Relaxed point defects in KTeVO6 (P3)

Each is one defect in a periodic cell, named by the atoms that it adds and removes. Nearby atoms may have rearranged, and its site needn't be the most stable one. Unless it was free, the lattice is the bulk crystal's, which may come from another functional.

One O vacancy (K8O47Te8V8), relaxed in r2SCAN:
71
Lattice="5.1102 8.8511 0 5.1102 -8.8511 0 0 17.7022 -11.8786" pbc="T T T"
K 7.846 13.322 -11.102
K 5.122 8.454 -10.986
K 2.405 13.355 -11.002
K 5.105 17.375 -11.04
O 6.538 11.56 -9.542
O 4.159 19.472 -9.527
O 2.222 17.756 -9.423
O 4.05 10.366 -9.254
O 1.639 11.424 -9.151
O 4.399 13.114 -9.151
O 7.142 17.49 -9.172
O 6.66 14.779 -9.097
O 4.078 15.684 -9.092
O 9.736 13.239 -9.026
O 4.183 6.956 -8.872
O 1.485 14.973 -8.85
V 7.605 10.405 -8.805
V 2.531 10.098 -8.219
V 5.071 14.549 -8.185
Te 5.054 11.598 -8.143
Te 5.101 20.482 -8.136
Te 7.64 16.017 -7.956
V 5.093 5.715 -7.662
Te 7.693 7.171 -7.726
O 6.219 10.288 -7.407
O 8.577 11.121 -7.275
O 0.961 10.297 -7.152
O 5.716 13.023 -7.099
O 3.026 8.713 -6.952
O 3.556 11.222 -7.023
O 6.018 15.779 -6.992
O 3.686 14.704 -6.867
O 5.58 4.125 -6.823
O 3.479 5.904 -6.822
O 6.059 6.65 -6.527
K 2.538 3.988 -5.192
K 7.705 4.087 -5.107
K 5.05 8.915 -5.114
K 5.37 -0.086 -5.042
O 4.591 4.287 -3.303
O 1.597 6.011 -3.277
O 6.726 5.973 -3.287
O 4.199 6.992 -3.269
O 4.202 -1.865 -3.246
O 4.092 1.55 -3.176
O 1.581 2.46 -3.181
O 6.718 2.468 -3.151
O 9.71 4.294 -3.242
O 7.157 8.721 -3.184
O 7.18 -0.1 -3.128
O 4.078 10.426 -3.106
V 5.173 5.743 -2.372
V 5.181 -3.105 -2.292
Te 5.126 2.79 -2.153
Te 2.613 7.228 -2.134
Te 7.721 7.214 -2.143
Te 5.139 11.648 -2.105
V 2.562 1.31 -2.006
V 7.683 1.336 -1.893
O 5.728 -4.538 -1.109
O 3.663 -2.86 -1.118
O 6.155 -1.954 -1.087
O 3.531 2.553 -1.058
O 5.663 4.313 -1.139
O 3.674 6.004 -1.144
O 6.142 6.89 -1.125
O 3.139 -0.133 -1.024
O 8.252 -0.129 -0.972
O 1.035 1.547 -1.002
O 6.125 1.571 -0.982
O 8.653 2.578 -0.983
